Relaxed surfaces of Ti2ReHg (Fm-3m)

Miller indices refer to the conventional cell with roughly a = 6.4 Å. A slab's termination, or an adsorbate's site, needn't be the most stable one. Unless it was free, the lattice is the bulk crystal's, which may come from another functional.

A (110) slab (7 Hg, 7 Re and 14 Ti atoms), relaxed in r2SCAN+rVV10:
28
Lattice="4.5174 0 0 0 6.3886 0 0 0 28.2523" pbc="T T F"
Hg 0 3.194 7.185
Ti 2.259 1.483 7.338
Ti 2.259 4.905 7.338
Re 0 0 7.549
Ti 0 1.593 9.524
Ti 0 4.796 9.524
Re 2.259 3.194 9.569
Hg 2.259 0 9.705
Hg 0 3.194 11.786
Re 0 0 11.891
Ti 2.259 1.61 11.887
Ti 2.259 4.778 11.887
Hg 2.259 0 14.126
Ti 0 1.626 14.126
Re 2.259 3.194 14.126
Ti 0 4.762 14.126
Re 0 0 16.361
Ti 2.259 1.61 16.366
Ti 2.259 4.778 16.366
Hg 0 3.194 16.466
Hg 2.259 0 18.548
Ti 0 1.593 18.728
Re 2.259 3.194 18.683
Ti 0 4.796 18.728
Re 0 0 20.704
Ti 2.259 1.483 20.914
Ti 2.259 4.905 20.914
Hg 0 3.194 21.067

A (111) slab (8 Hg, 8 Re and 16 Ti atoms), relaxed in r2SCAN+rVV10:
32
Lattice="4.5174 0 0 0 7.8244 0 0 0 29.4538" pbc="T T F"
Hg 0 2.633 7.393
Ti 2.259 1.083 8.256
Ti 0 5.368 8.314
Re 2.259 3.909 9.246
Re 0 7.814 9.327
Ti 2.259 6.474 9.931
Ti 0 2.633 10.043
Hg 2.259 1.262 11.009
Hg 0 5.247 11.067
Ti 2.259 3.897 11.894
Ti 0 0.01 12.013
Re 0 2.603 12.875
Re 2.259 6.519 12.895
Ti 2.259 1.281 13.784
Ti 0 5.236 13.819
Hg 2.259 3.888 14.655
Hg 0 0.024 14.799
Ti 2.259 6.5 15.635
Ti 0 2.631 15.67
Re 2.259 1.309 16.579
Re 0 5.217 16.558
Ti 2.259 3.902 17.441
Ti 0 0.015 17.56
Hg 0 2.651 18.445
Hg 2.259 6.49 18.387
Ti 2.259 1.279 19.411
Ti 0 5.263 19.523
Re 2.259 3.923 20.127
Re 0 0.003 20.208
Ti 2.259 6.368 21.14
Ti 0 2.829 21.197
Hg 2.259 1.279 22.061

A (331) slab (14 Hg, 14 Re and 28 Ti atoms), relaxed in r2SCAN+rVV10:
56
Lattice="9.0348 0 0 2.2587 9.8455 0 0 0 24.9595" pbc="T T F"
Hg 4.516 2.964 7.356
Ti 2.109 1.484 7.831
Ti 6.946 1.52 7.833
Re 9.032 0.045 8.34
Re 4.509 0.118 8.331
Ti 4.552 8.432 8.404
Ti 9.006 8.452 8.389
Hg 2.235 6.739 8.619
Hg 6.805 6.713 8.614
Ti 9.033 5.033 9.123
Ti 4.519 5.182 9.145
Re 2.26 3.627 9.63
Re 6.777 3.623 9.646
Ti 4.513 2.104 9.941
Ti 9.04 2.156 9.864
Hg 2.243 0.519 10.405
Hg 6.789 0.534 10.397
Ti 2.252 8.768 10.599
Ti 6.781 8.798 10.576
Re 9.034 7.223 10.939
Re 4.519 7.226 10.954
Ti 2.243 5.693 11.235
Ti 6.791 5.7 11.252
Hg 4.517 4.236 11.819
Hg 9.034 4.198 11.835
Ti 2.264 2.651 12.081
Ti 6.77 2.651 12.095
Re 4.517 1.042 12.479
Re 9.035 1.031 12.48
Ti 4.512 9.267 12.878
Ti 9.041 9.267 12.865
Hg 2.259 7.682 13.141
Hg 6.777 7.72 13.124
Ti 4.534 6.226 13.725
Ti 9.02 6.218 13.708
Re 2.257 4.692 14.005
Re 6.777 4.695 14.021
Ti 9.03 3.12 14.384
Ti 4.524 3.15 14.361
Hg 6.764 1.539 14.563
Hg 2.274 1.554 14.554
Ti 2.263 9.814 15.019
Ti 6.771 9.762 15.096
Re 4.516 8.291 15.329
Re 9.034 8.295 15.313
Ti 2.257 6.736 15.814
Ti 6.778 6.886 15.837
Hg 4.542 5.179 16.34
Hg 9.006 5.206 16.345
Re 4.52 2.028 16.619
Re 9.043 1.955 16.628
Ti 2.224 3.487 16.556
Ti 6.805 3.466 16.571
Ti 2.408 0.589 17.128
Ti 6.607 0.553 17.126
Hg 2.261 8.955 17.604

A (100) slab (10 Hg, 10 Re and 20 Ti atoms), relaxed in r2SCAN+rVV10:
40
Lattice="6.3886 0 0 0 6.3886 0 0 0 30.6715" pbc="T T F"
Hg 3.98 0.854 7.829
Hg 5.613 4.048 7.829
Ti 1.207 2.085 7.934
Ti 1.998 5.279 7.934
Re 0.124 0.082 9.027
Re 3.08 3.276 9.027
Ti 5.106 1.825 10.305
Ti 4.487 5.019 10.305
Ti 1.777 1.381 10.525
Ti 1.428 4.575 10.525
Hg 3.331 3.146 12.07
Hg 6.263 6.34 12.07
Re 6.38 3.152 12.184
Re 3.213 6.346 12.184
Ti 1.615 1.55 13.64
Ti 1.59 4.745 13.64
Ti 4.827 1.59 13.772
Ti 4.766 4.784 13.772
Hg 0.098 3.17 15.324
Re 3.201 3.17 15.324
Re 0.003 6.364 15.324
Hg 3.107 6.364 15.324
Ti 4.766 1.555 16.877
Ti 4.827 4.749 16.877
Ti 1.59 1.594 17.008
Ti 1.615 4.789 17.008
Re 6.38 3.187 18.464
Re 3.213 6.382 18.464
Hg 3.331 3.193 18.579
Hg 6.263 6.387 18.579
Ti 1.428 1.764 20.124
Ti 1.777 4.958 20.124
Ti 4.487 1.32 20.343
Ti 5.106 4.514 20.343
Re 3.08 3.063 21.621
Re 0.124 6.257 21.621
Ti 1.998 1.06 22.715
Ti 1.207 4.254 22.715
Hg 5.613 2.291 22.82
Hg 3.98 5.485 22.82
